Relaxed crystal structures

La2SnO5 (Pnma), relaxed in r2SCAN:
{"group": "Pnma", "cell": {"a": 7.729, "b": 3.896, "c": 16.436}, "sites": [["La", "4c", 0.1204, 0.25, 0.0824], ["La", "4c", 0.1321, 0.25, 0.7445], ["Sn", "4c", 0.1185, 0.25, 0.4286], ["O", "4c", 0.2828, 0.25, 0.3295], ["O", "4c", 0.3448, 0.25, 0.4959], ["O", "4c", 0.3914, 0.25, 0.6719], ["O", "4c", 0.4137, 0.25, 0.9662], ["O", "4c", 0.4122, 0.25, 0.15]]}

La2SnO5 (Pnma), relaxed in r2SCAN:
{"group": "Pnma", "cell": {"a": 11.186, "b": 3.972, "c": 11.798}, "sites": [["La", "4c", 0.1042, 0.25, 0.2207], ["La", "4c", 0.1313, 0.25, 0.565], ["Sn", "4c", 0.1834, 0.25, 0.8813], ["O", "4c", 0.4934, 0.25, 0.1006], ["O", "4c", 0.2272, 0.25, 0.0448], ["O", "4c", 0.268, 0.25, 0.7311], ["O", "4c", 0.517, 0.25, 0.6687], ["O", "4c", 0.2609, 0.25, 0.3849]]}
